Relaxed crystal structures

Y5B2 (P-3m1), relaxed in r2SCAN:
{"group": "P-3m1", "cell": {"a": 3.744, "c": 15.665}, "sites": [["Y", "1a", 0, 0, 0], ["Y", "2d", "1/3", "2/3", 0.2013], ["Y", "2d", "1/3", "2/3", 0.6138], ["B", "2c", 0, 0, 0.2938]]}

Y5B2 (P-6m2), relaxed in r2SCAN:
{"group": "P-6m2", "cell": {"a": 3.47, "c": 15.898}, "sites": [["B", "1c", "1/3", "2/3", 0], ["B", "1e", "2/3", "1/3", 0], ["Y", "2g", 0, 0, 0.1165], ["Y", "2h", "1/3", "2/3", 0.3141], ["Y", "1b", 0, 0, 0.5]]}

Y5B2 (Cmmm), relaxed in r2SCAN:
{"group": "Cmmm", "cell": {"a": 3.265, "b": 29.515, "c": 3.566}, "sites": [["Y", "2a", 0, 0, 0], ["Y", "4j", 0, 0.4074, 0.5], ["Y", "4i", 0, 0.1945, 0], ["B", "4j", 0, 0.26, 0.5]]}

Y5B2 (Pmm2), relaxed in r2SCAN:
{"group": "Pmm2", "cell": {"a": 3.625, "b": 30.595, "c": 6.337}, "sites": [["Y", "1a", 0, 0, 0.25], ["Y", "1a", 0, 0, 0.7508], ["Y", "2g", 0, 0.1081, 0.0015], ["Y", "2g", 0, 0.1079, 0.4989], ["Y", "2h", 0.5, 0.2112, 0.2486], ["Y", "2g", 0, 0.2178, 0.7437], ["Y", "2h", 0.5, 0.3092, 0.5737], ["Y", "2g", 0, 0.3084, 0.077], ["Y", "2h", 0.5, 0.4046, 0.2442], ["Y", "2g", 0, 0.4034, 0.7459], ["Y", "1d", 0.5, 0.5, 0.577], ["Y", "1b", 0, 0.5, 0.0754], ["B", "2h", 0.5, 0.0465, 0.0001], ["B", "2h", 0.5, 0.0461, 0.5004], ["B", "2h", 0.5, 0.0644, 0.2503], ["B", "2h", 0.5, 0.0636, 0.7501]]}

Y3B4 (Immm), no spin, relaxed in r2SCAN:
{"group": "Immm", "cell": {"a": 3.179, "b": 19.543, "c": 3.636}, "sites": [["Y", "2a", 0, 0, 0], ["Y", "4h", 0, 0.3321, 0.5], ["B", "4g", 0, 0.4288, 0], ["B", "4h", 0, 0.0997, 0.5]]}

Y5B2 (Cmmm), relaxed in r2SCAN:
{"group": "Cmmm", "cell": {"a": 5.793, "b": 79.873, "c": 3.727}, "sites": [["Y", "2a", 0, 0, 0], ["Y", "4i", 0, 0.4796, 0], ["Y", "4i", 0, 0.0424, 0], ["Y", "4i", 0, 0.4361, 0], ["Y", "4j", 0, 0.0801, 0.5], ["Y", "4j", 0, 0.3939, 0.5], ["Y", "4i", 0, 0.1191, 0], ["Y", "4i", 0, 0.3546, 0], ["Y", "4j", 0, 0.1582, 0.5], ["Y", "4j", 0, 0.3151, 0.5], ["Y", "4i", 0, 0.1974, 0], ["Y", "4i", 0, 0.2759, 0], ["Y", "4j", 0, 0.2367, 0.5], ["B", "4h", 0.3285, 0, 0.5], ["B", "8q", 0.1668, 0.021, 0.5], ["B", "8q", 0.3467, 0.0401, 0.5]]}

Y7B10 (Immm), no spin, relaxed in r2SCAN:
{"group": "Immm", "cell": {"a": 5.73, "b": 23.753, "c": 3.761}, "sites": [["Y", "2a", 0, 0, 0], ["Y", "4h", 0, 0.4315, 0.5], ["Y", "4g", 0, 0.1457, 0], ["Y", "4h", 0, 0.2848, 0.5], ["B", "4f", 0.17, 0.5, 0], ["B", "8n", 0.335, 0.4291, 0], ["B", "8n", 0.1518, 0.3669, 0]]}

Y5B2 (P21/c), relaxed in r2SCAN:
{"group": "P2_1/c", "cell": {"a": 61.416, "b": 3.586, "c": 6.366, "beta": 92.59}, "sites": [["Y", "4e", 0.0237, 0, 0.3467], ["Y", "4e", 0.0717, 0.5001, 0.1956], ["Y", "4e", 0.1189, 0.0002, 0.3888], ["Y", "4e", 0.1662, 0.501, 0.2369], ["Y", "4e", 0.2141, 0.0075, 0.4301], ["Y", "4e", 0.2613, 0.5263, 0.2768], ["Y", "4e", 0.3148, 0.2494, 0.5444], ["Y", "4e", 0.3677, 0.2503, 0.3173], ["Y", "4e", 0.4207, 0.75, 0.0906], ["Y", "4e", 0.4735, 0.7501, 0.3635], ["B", "4e", 0.3366, 0.7493, 0.3039], ["B", "4e", 0.3459, 0.7496, 0.5579], ["B", "4e", 0.4423, 0.25, 0.35], ["B", "4e", 0.4519, 0.25, 0.1041]]}
